Relaxed surfaces of Nb6O13Ba4 (I4/mmm)

Miller indices refer to the conventional cell with roughly a = 4.2 Å, c = 37.6 Å. A slab's termination, or an adsorbate's site, needn't be the most stable one. Unless it was free, the lattice is the bulk crystal's, which may come from another functional.

A (112) slab (16 Ba, 24 Nb and 52 O atoms), relaxed in r2SCAN with the first 37 atoms held:
92
Lattice="5.907 0 0 0 19.0425 0 0 0 27.1626" pbc="T T F"
Nb 2.953 5.587 11.458
O 1.477 16.263 11.64
O 4.43 16.263 11.64
Ba 0 7.427 11.747
O 2.953 7.576 11.771
Nb 1.477 18.355 11.968
Nb 4.43 18.355 11.968
O 0 10.092 12.166
Ba 2.953 10.241 12.189
O 1.477 1.405 12.297
O 4.43 1.405 12.297
Nb 0 12.081 12.478
O 0 14.012 12.781
Ba 2.953 14.16 12.804
O 1.477 5.381 12.921
O 4.43 5.381 12.921
Nb 0 16.162 13.119
O 2.953 18.126 13.427
Nb 0 1.048 13.735
O 1.477 11.829 13.933
O 4.43 11.829 13.933
Ba 2.953 3.05 14.05
O 0 3.198 14.073
Nb 0 5.129 14.376
O 1.477 15.805 14.557
O 4.43 15.805 14.557
Ba 2.953 6.969 14.665
O 0 7.118 14.688
Nb 1.477 17.897 14.886
Nb 4.43 17.897 14.886
O 2.953 9.634 15.083
Ba 0 9.783 15.107
O 1.477 0.947 15.214
O 4.43 0.947 15.214
Nb 2.953 11.623 15.396
O 2.953 13.554 15.699
Ba 0 13.702 15.722
Nb 0 1.835 8.015
O 0 4.096 8.177
Ba 2.953 3.84 8.297
O 1.49 12.718 8.395
O 4.417 12.718 8.395
Nb 0 5.962 8.772
O 1.559 16.906 8.786
O 4.348 16.906 8.786
O 0 7.908 8.938
Ba 2.953 8.094 8.934
Nb 1.448 18.835 9
Nb 4.459 18.835 9
Ba 0 10.806 9.208
O 1.449 1.935 9.419
O 4.458 1.935 9.419
Ba 0 14.737 9.368
O 2.953 10.523 9.527
Nb 2.953 12.574 9.466
O 1.579 5.804 9.9
O 4.328 5.804 9.9
O 2.953 14.508 10.063
Nb 2.953 16.57 10.181
O 0 18.629 10.506
Nb 2.953 1.477 10.787
O 2.953 3.655 11.125
Ba 0 3.463 11.241
O 1.449 12.262 11.172
O 4.458 12.262 11.172
O 1.447 4.948 15.685
O 4.46 4.948 15.685
Nb 2.953 15.717 16.046
O 0 17.656 16.357
Nb 2.953 0.693 16.71
O 2.953 2.719 16.779
O 1.583 11.411 16.963
O 4.324 11.411 16.963
O 2.953 6.689 17.326
Ba 0 2.487 17.435
Nb 2.953 4.659 17.395
O 1.482 15.263 17.464
O 4.425 15.263 17.464
Ba 0 6.411 17.645
Ba 2.953 9.12 17.92
O 0 9.284 17.875
Nb 1.495 17.385 17.917
Nb 4.412 17.385 17.917
O 1.548 0.338 18.006
O 4.359 0.338 18.006
Nb 0 11.219 18.104
O 1.491 4.499 18.462
O 4.416 4.499 18.462
Ba 2.953 13.287 18.541
O 0 13.107 18.643
Nb 0 15.371 18.823
O 2.953 17.07 19.179

A (114) slab (16 Ba, 24 Nb and 52 O atoms), relaxed in r2SCAN with the first 34 atoms held:
92
Lattice="5.907 0 0 2.9535 19.7177 0 0 0 26.6898" pbc="T T F"
Nb 5.907 9.455 11.321
Ba 2.953 0.291 11.539
O 5.907 0.434 11.584
Nb 4.43 15.736 11.745
Nb 7.384 15.736 11.745
O 5.907 11.32 11.906
Ba 2.953 11.463 11.951
Nb 5.907 2.299 12.17
O 4.43 17.757 12.38
O 7.384 17.757 12.38
Nb 5.907 13.397 12.558
Ba 2.953 4.076 12.728
O 1.477 8.991 12.723
O 4.43 8.991 12.723
O 5.907 4.22 12.773
O 2.953 15.294 13.154
O 2.953 6.65 13.536
O 1.477 1.879 13.585
O 4.43 1.879 13.585
Ba 5.907 6.793 13.581
Nb 5.907 17.191 13.75
O 4.43 12.83 13.929
O 7.384 12.83 13.929
Nb 2.953 8.57 14.139
Ba 2.953 19.124 14.357
O 5.907 19.267 14.402
Nb 4.43 14.851 14.563
Nb 7.384 14.851 14.563
O 2.953 10.435 14.724
Ba 5.907 10.578 14.769
Nb 2.953 1.415 14.987
O 4.43 16.872 15.198
O 7.384 16.872 15.198
Nb 2.953 12.512 15.376
O 4.59 10.651 7.485
Ba 6.091 8.736 7.929
O 1.462 3.626 8.221
O 4.422 3.614 8.22
O 4.374 14.763 8.319
O 7.404 14.783 8.304
Nb 5.901 18.964 8.364
Ba 5.898 1.434 8.684
Nb 3.179 10.548 8.678
O 2.941 1.243 8.771
Ba 5.899 12.754 8.796
Nb 4.444 16.614 8.879
Nb 7.363 16.626 8.874
O 2.761 12.333 9.039
Nb 2.941 3.297 9.229
O 4.411 18.702 9.582
O 7.395 18.71 9.585
Nb 2.926 14.395 9.687
Ba 5.887 4.948 9.909
O 7.385 9.88 9.913
O 4.317 9.67 9.986
O 2.951 4.996 10.244
O 5.904 16.236 10.333
O 5.966 7.546 10.684
O 1.437 2.683 10.847
O 4.467 2.681 10.85
Ba 2.906 7.558 10.842
Nb 2.952 18.092 10.905
O 4.431 13.732 11.075
O 7.366 13.747 11.092
Ba 5.95 3.276 15.454
O 1.51 8.182 15.493
O 4.401 8.183 15.488
O 2.907 3.328 15.614
O 5.912 5.828 16.039
O 5.909 14.377 15.975
O 4.533 1.18 16.318
O 1.487 1.015 16.395
Ba 2.976 5.873 16.354
Nb 2.978 16.248 16.622
O 4.373 11.892 16.747
O 7.445 11.902 16.748
Nb 5.922 7.483 17.064
O 3.126 18.31 17.245
Nb 4.358 13.991 17.494
Nb 7.455 14.003 17.487
Ba 5.911 17.902 17.457
Ba 2.964 9.322 17.647
O 5.922 9.555 17.643
Nb 5.681 0.365 17.658
Nb 5.91 11.492 17.799
O 4.426 15.895 17.939
O 7.418 15.915 17.924
O 1.492 7.166 18.079
O 4.441 7.181 18.08
Ba 2.765 2.176 18.389
O 2.951 13.497 18.731
O 4.288 0.281 18.862

A (105) slab (12 Ba, 18 Nb and 39 O atoms), relaxed in r2SCAN with the first 27 atoms held:
69
Lattice="4.1769 0 0 -2.0884 21.5159 0 0 0 26.5606" pbc="T T F"
Ba 0 5.415 11.33
O 2.088 9.766 11.357
O 0 14.421 11.552
Nb 2.088 14.421 11.552
O 2.088 19.076 11.747
Ba 2.088 1.911 11.774
O 2.088 7.023 12.223
O 0 11.555 12.35
Nb 2.088 11.669 12.413
O 2.088 16.273 12.58
O 0 20.805 12.707
Nb 2.088 20.785 12.696
O 2.088 4.27 13.083
Ba 0 8.883 13.255
Nb 0 13.407 13.378
Ba 0 17.931 13.501
O 0 1.029 13.673
O 0 6.009 14.049
Nb 2.088 6.03 14.06
O 2.088 10.542 14.176
Nb 2.088 15.146 14.343
O 0 15.259 14.406
O 2.088 19.792 14.533
Ba 0 3.388 14.982
O 2.088 7.739 15.009
O 0 12.394 15.204
Nb 2.088 12.394 15.204
O 0 16.575 7.821
Nb 2.088 16.611 8.016
O 2.088 21.302 8.105
Ba 2.088 4.132 8.184
O 0 13.551 8.682
O 2.088 9.071 8.789
Nb 2.088 13.712 8.851
O 2.088 18.326 8.959
Nb 0 1.242 9.153
O 2.088 1.444 9.169
O 0 3.288 9.405
Ba 0 19.876 9.417
Ba 0 10.677 9.627
Nb 0 15.462 9.605
O 2.088 6.144 9.659
Nb 2.088 8.009 10.266
O 0 8.003 10.479
O 2.088 12.529 10.489
Nb 2.088 17.188 10.684
O 0 17.266 10.738
O 0 0.432 10.934
O 2.088 17.076 15.302
Ba 0 21.324 15.47
O 2.088 4.85 15.83
O 0 9.495 16.129
Nb 2.088 9.542 16.217
O 2.088 14.242 16.344
O 0 18.754 16.285
Nb 2.088 18.751 16.476
Nb 0 11.398 16.927
Ba 0 16.084 17.12
O 2.088 20.602 17.122
O 2.089 1.963 17.381
Ba 0 6.956 17.511
O 0 3.797 17.581
Nb 2.089 4.011 17.598
O 2.088 8.463 17.726
Nb 2.088 12.931 17.896
O 2.088 17.632 17.923
O 0 12.976 18.282
Ba 0 1.134 18.587
O 2.089 5.401 18.72
